Relaxed surfaces of YTaPt2Sn2 (I-42d)

Miller indices refer to the conventional cell with roughly a = 6.4 Å, c = 12.7 Å. A slab's termination, or an adsorbate's site, needn't be the most stable one. Unless it was free, the lattice is the bulk crystal's, which may come from another functional.

A (112) slab (12 Pt, 12 Sn, 6 Ta and 6 Y atoms), relaxed in r2SCAN with the first 12 atoms held:
36
Lattice="7.8561 0 0 0 9.0301 0 0 0 24.5709" pbc="T T F"
Sn 7.844 4.515 11.345
Sn 3.916 6.773 11.345
Sn 0.084 0 11.412
Sn 4.012 2.258 11.412
Pt 1.43 2.394 12.19
Pt 5.358 8.893 12.19
Pt 5.2 4.652 12.414
Pt 1.272 6.636 12.414
Y 2.666 0 13.226
Y 6.594 2.258 13.226
Ta 2.666 4.515 13.226
Ta 6.594 6.773 13.226
Sn 2.571 0.023 7.91
Sn 6.5 2.234 7.91
Sn 2.699 4.465 7.853
Sn 6.627 6.822 7.853
Pt 0.123 4.375 8.579
Pt 4.051 6.912 8.579
Pt 7.813 0.113 8.727
Pt 3.885 2.145 8.727
Ta 1.344 2.27 9.494
Y 5.274 4.546 9.499
Y 1.346 6.742 9.499
Ta 5.273 9.018 9.494
Sn 1.335 2.295 15.031
Sn 5.263 8.993 15.031
Sn 5.368 4.563 15.127
Sn 1.44 6.724 15.127
Pt 2.771 4.405 15.907
Pt 6.699 6.882 15.907
Pt 2.637 0.102 16.143
Pt 6.565 2.156 16.143
Ta 0.091 0.013 16.567
Ta 4.019 2.244 16.567
Y 0.098 4.506 17.038
Y 4.026 6.782 17.038

A (001) slab (8 Pt, 8 Sn, 4 Ta and 4 Y atoms), relaxed in r2SCAN:
24
Lattice="6.3853 0 0 0 6.3853 0 0 0 28.158" pbc="T T F"
Pt 4.498 4.964 8.062
Sn 0.117 0.075 9.054
Sn 3.104 3.012 9.203
Y 0.024 3.165 9.188
Ta 3.12 0.07 9.453
Pt 4.847 1.388 10.913
Pt 1.537 4.958 10.914
Sn 0.002 3.171 12.403
Y 3.19 3.178 12.433
Ta 0.002 6.371 12.489
Sn 3.193 6.371 12.564
Pt 1.42 1.578 14.082
Pt 4.965 4.771 14.076
Sn 3.192 3.178 15.594
Ta 6.383 3.179 15.669
Y 3.196 6.371 15.725
Sn 6.383 6.364 15.755
Pt 4.848 1.765 17.244
Pt 1.538 4.581 17.245
Ta 3.265 3.262 18.706
Sn 3.281 6.205 18.955
Y 6.362 6.358 18.971
Sn 6.268 3.268 19.105
Pt 1.888 1.771 20.096

A (100) slab (16 Pt, 16 Sn, 8 Ta and 8 Y atoms), relaxed in r2SCAN:
48
Lattice="6.3853 0 0 0 12.858 0 0 0 28.0705" pbc="T T F"
Pt 1.896 11.078 7.971
Pt 4.724 7.938 8.169
Y 0.001 0.125 9.139
Y 3.257 3.212 9.111
Sn 2.995 6.256 9.139
Sn 3.268 0.14 9.201
Sn 0.087 3.319 9.206
Sn 6.372 9.689 9.155
Ta 6.369 6.378 9.446
Ta 3.212 9.59 9.441
Pt 1.558 8.025 10.734
Pt 4.911 4.789 10.917
Pt 4.659 11.307 10.852
Pt 1.606 1.629 11.001
Ta 3.196 0.026 12.411
Ta 0.005 3.209 12.443
Sn 3.171 3.269 12.415
Y 0.004 9.66 12.438
Sn 0.022 12.83 12.396
Y 3.178 6.43 12.454
Sn 6.35 6.475 12.496
Sn 3.22 9.612 12.469
Pt 4.791 1.614 13.822
Pt 1.402 4.834 14.05
Pt 1.79 11.263 14.021
Pt 4.787 8.043 14.249
Y 0.015 0.001 15.617
Sn 3.228 0.046 15.574
Y 3.188 3.231 15.633
Sn 6.357 3.183 15.601
Ta 3.188 9.638 15.627
Sn 3.17 6.401 15.675
Ta 6.382 6.455 15.659
Sn 0.022 9.698 15.656
Pt 1.586 8.058 17.069
Pt 4.919 4.878 17.218
Pt 4.666 11.218 17.153
Pt 1.635 1.596 17.336
Ta 6.366 3.161 18.63
Ta 3.208 12.807 18.625
Sn 3.206 3.26 18.915
Y 3.192 6.554 18.931
Sn 6.31 6.569 18.869
Sn 3.106 9.748 18.864
Sn 0.197 12.685 18.931
Y 6.321 9.641 18.96
Pt 4.854 1.509 19.902
Pt 1.297 4.649 20.1

A (101) slab (16 Pt, 16 Sn, 8 Ta and 8 Y atoms), relaxed in r2SCAN:
48
Lattice="6.3853 0 0 0 14.3562 0 0 0 26.7378" pbc="T T F"
Pt 4.502 12.146 7.992
Y 3.313 2.84 8.323
Sn 3.179 9.792 8.318
Y 6.375 9.963 8.326
Sn 0.217 2.962 8.469
Pt 1.653 0.68 9.361
Pt 4.807 7.759 9.369
Sn 3.134 5.708 9.607
Sn 0.033 12.964 9.678
Ta 6.366 5.682 9.905
Ta 3.145 12.924 9.912
Pt 4.927 3.577 10.545
Pt 1.716 10.754 10.487
Ta 6.369 1.442 11.241
Ta 3.161 8.629 11.217
Sn 3.219 1.53 11.285
Sn 0.008 8.685 11.253
Pt 1.585 6.559 11.775
Pt 4.789 13.752 11.783
Y 6.368 11.539 12.631
Y 3.184 4.365 12.651
Sn 6.379 4.363 12.698
Sn 3.175 11.539 12.666
Pt 1.419 2.189 13.378
Pt 4.612 9.366 13.36
Sn 3.187 7.193 14.039
Y 3.176 0.016 14.107
Sn 6.367 0.016 14.071
Y 6.377 7.191 14.087
Pt 4.777 4.996 14.963
Pt 1.596 12.159 14.955
Sn 3.201 2.87 15.485
Ta 6.354 2.927 15.521
Sn 0.026 10.025 15.453
Ta 3.176 10.113 15.496
Pt 1.734 7.978 16.193
Pt 4.908 0.801 16.251
Ta 3.173 5.873 16.833
Ta 6.337 12.988 16.826
Sn 6.326 5.848 17.131
Sn 3.226 12.948 17.06
Pt 1.615 3.796 17.369
Pt 4.846 10.875 17.377
Sn 3.41 8.594 18.269
Y 3.182 1.593 18.412
Sn 6.371 1.764 18.42
Y 0.121 8.715 18.415
Pt 1.309 13.766 18.746

A (110) slab (12 Pt, 12 Sn, 6 Ta and 6 Y atoms), relaxed in r2SCAN:
36
Lattice="7.8561 0 0 -2.6663 7.3898 0 0 0 26.8616" pbc="T T F"
Sn 1.203 2.063 7.572
Sn 3.847 5.511 7.577
Y 3.942 0.053 7.67
Pt -1.343 6.297 7.846
Ta 6.509 3.699 8.015
Pt 3.973 2.887 8.071
Pt 0.04 2.866 9.984
Y -2.63 7.375 9.951
Sn 5.265 1.741 10.067
Ta 2.569 3.669 10.065
Sn -0.005 5.576 10.089
Pt 2.508 6.366 10.136
Pt 3.835 2.639 12.171
Sn 1.245 1.855 12.307
Y 6.506 3.687 12.325
Sn 3.938 5.517 12.274
Ta 1.272 7.383 12.305
Pt -1.266 6.564 12.431
Pt 2.662 6.564 14.43
Y 2.578 3.687 14.536
Sn 5.173 1.855 14.555
Sn 0.01 5.517 14.587
Ta -2.656 7.383 14.557
Pt -0.093 2.639 14.691
Pt -1.42 6.366 16.725
Sn 1.337 1.741 16.795
Ta 6.497 3.669 16.796
Sn 3.923 5.576 16.773
Pt 3.968 2.866 16.878
Y 1.298 7.375 16.911
Pt 0.044 2.887 18.791
Ta 2.581 3.699 18.847
Pt 2.585 6.297 19.015
Y 0.014 0.053 19.192
Sn 5.132 2.063 19.289
Sn -0.081 5.511 19.285

A (102) slab (20 Pt, 20 Sn, 10 Ta and 10 Y atoms), relaxed in r2SCAN:
60
Lattice="6.3853 0 0 0 18.1222 0 0 0 24.6357" pbc="T T F"
Sn 2.985 4.643 7.525
Sn 3.037 9.028 7.538
Y 0.069 13.476 7.618
Y 0.05 0.036 7.653
Sn 3.279 0.032 7.749
Sn 3.356 13.44 7.811
Pt 4.91 2.523 7.855
Pt 4.958 6.821 7.877
Ta 0.021 4.633 7.996
Ta 6.383 9.041 7.979
Pt 4.671 15.819 7.997
Pt 4.794 11.097 8.052
Sn 0.059 2.198 10.049
Y 3.218 2.335 9.975
Y 3.204 6.801 10.01
Pt 1.572 9.194 9.979
Pt 1.728 13.58 10.001
Sn 0.048 15.801 9.969
Ta 3.156 15.862 10.031
Ta 3.154 11.307 10.074
Sn 0.002 11.403 10.113
Pt 1.569 18.009 10.121
Pt 1.359 4.567 10.152
Sn 6.38 6.875 10.159
Pt 4.784 16.023 12.149
Ta 6.355 0.022 12.25
Sn 3.173 0.08 12.304
Pt 4.964 2.296 12.318
Sn 3.173 4.512 12.331
Sn 3.172 9.037 12.319
Y 6.357 9.099 12.346
Pt 4.587 11.357 12.318
Y 6.357 13.615 12.289
Sn 3.172 13.678 12.317
Ta 6.355 4.57 12.386
Pt 4.784 6.692 12.487
Pt 1.359 0.025 14.484
Pt 1.569 4.705 14.514
Sn 0.002 11.312 14.522
Sn 6.38 15.84 14.476
Sn 0.059 2.394 14.586
Ta 3.156 6.852 14.605
Pt 1.728 9.134 14.635
Ta 3.154 11.408 14.562
Y 3.204 15.913 14.626
Y 3.218 2.257 14.66
Sn 0.048 6.914 14.666
Pt 1.572 13.52 14.657
Pt 4.671 6.896 16.639
Pt 4.794 11.618 16.584
Ta 0.021 18.082 16.64
Ta 6.383 13.674 16.657
Pt 4.91 2.07 16.781
Sn 3.356 9.274 16.825
Pt 4.958 15.894 16.758
Sn 3.279 4.56 16.887
Y 0.05 4.557 16.983
Y 0.069 9.239 17.017
Sn 3.037 13.687 17.098
Sn 2.985 18.072 17.111

A (111) slab (20 Pt, 20 Sn, 10 Ta and 10 Y atoms), relaxed in r2SCAN with the first 20 atoms held:
60
Lattice="9.0301 0 0 -4.5151 13.6277 0 0 0 25.9695" pbc="T T F"
Pt 0.137 6.88 11.268
Pt 4.378 6.789 11.526
Sn 4.515 1.482 11.91
Sn 0 1.592 11.949
Y -2.258 8.351 11.929
Ta 2.258 8.351 11.929
Pt 6.636 3.099 12.333
Pt 2.394 3.008 12.591
Y 0 4.57 12.994
Ta 4.515 4.57 12.994
Sn -2.258 11.329 12.975
Sn 2.258 11.439 13.014
Pt 4.652 12.946 13.398
Pt -0.137 12.855 13.656
Sn 0 7.548 14.04
Ta 2.258 0.789 14.059
Y 6.773 0.789 14.059
Sn 4.515 7.658 14.079
Pt 2.121 9.165 14.463
Pt -2.121 9.074 14.721
Sn -0.055 3.134 7.837
Sn 4.602 3.259 7.864
Pt 2.157 4.669 8.3
Pt 6.887 4.597 8.475
Y 4.566 6.27 8.631
Ta -0.002 6.085 8.893
Sn -2.304 13.028 8.922
Sn 2.273 12.894 8.973
Pt 4.643 0.873 9.241
Pt -0.118 0.774 9.39
Sn 0.006 9.03 9.524
Y 2.27 2.349 9.744
Ta 6.76 2.305 9.772
Sn 4.475 9.141 9.892
Pt -2.429 10.701 10.263
Pt 2.357 10.558 10.464
Y -0.034 12.024 10.808
Ta 4.498 12.134 10.832
Sn 2.302 5.3 10.912
Sn 6.724 5.401 10.941
Sn 6.734 3.811 15.095
Ta -0.004 10.613 15.06
Sn 2.302 3.931 15.157
Y 4.515 10.634 15.184
Pt 4.648 5.412 15.555
Pt -0.137 5.357 15.82
Sn 0.043 0.055 16.145
Ta -2.24 6.877 16.063
Sn 4.415 0.175 16.192
Y 2.241 6.882 16.375
Pt 2.142 1.639 16.617
Pt 6.853 1.581 16.82
Ta -0.033 3.028 16.906
Y 4.536 3.17 17.368
Sn 2.137 9.744 17.403
Sn -2.226 9.526 17.499
Pt -0.061 11.414 17.483
Ta 2.195 12.697 17.561
Pt 4.465 11.432 17.763
Y -2.285 12.913 18.359

A (111) slab (20 Pt, 20 Sn, 10 Ta and 10 Y atoms), relaxed in r2SCAN with the first 20 atoms held:
60
Lattice="9.0301 0 0 -4.5151 13.6277 0 0 0 25.9695" pbc="T T F"
Pt 0.137 6.88 11.268
Pt 4.378 6.789 11.526
Sn 4.515 1.482 11.91
Sn 0 1.592 11.949
Y -2.258 8.351 11.929
Ta 2.258 8.351 11.929
Pt 6.636 3.099 12.333
Pt 2.394 3.008 12.591
Y 0 4.57 12.994
Ta 4.515 4.57 12.994
Sn -2.258 11.329 12.975
Sn 2.258 11.439 13.014
Pt 4.652 12.946 13.398
Pt -0.137 12.855 13.656
Sn 0 7.548 14.04
Ta 2.258 0.789 14.059
Y 6.773 0.789 14.059
Sn 4.515 7.658 14.079
Pt 2.121 9.165 14.463
Pt -2.121 9.074 14.721
Sn -0.052 3.135 7.838
Sn 4.598 3.259 7.869
Pt 2.154 4.677 8.304
Pt 6.886 4.592 8.471
Y 4.557 6.274 8.63
Ta -0.003 6.083 8.895
Sn -2.306 13.023 8.916
Sn 2.273 12.894 8.974
Pt 4.644 0.874 9.244
Pt -0.119 0.776 9.389
Sn 0.011 9.03 9.52
Y 2.269 2.343 9.744
Ta 6.76 2.302 9.77
Sn 4.477 9.136 9.861
Pt -2.43 10.703 10.266
Pt 2.358 10.557 10.465
Y -0.035 12.022 10.809
Ta 4.5 12.13 10.832
Sn 2.303 5.299 10.914
Sn 6.72 5.403 10.938
Sn 6.737 3.811 15.098
Ta -0.022 10.617 15.068
Sn 2.305 3.935 15.16
Y 4.525 10.628 15.174
Pt 4.651 5.416 15.562
Pt -0.131 5.361 15.824
Sn 0.048 0.051 16.149
Ta -2.234 6.882 16.062
Sn 4.438 0.178 16.193
Y 2.247 6.9 16.369
Pt 2.149 1.638 16.61
Pt 6.857 1.574 16.832
Ta -0.03 3.023 16.902
Y 4.534 3.168 17.37
Sn 2.185 9.834 17.36
Sn -2.177 9.602 17.462
Pt 0.002 11.449 17.485
Pt 4.467 11.463 17.75
Ta 2.216 12.775 17.746
Y -2.238 12.885 18.36
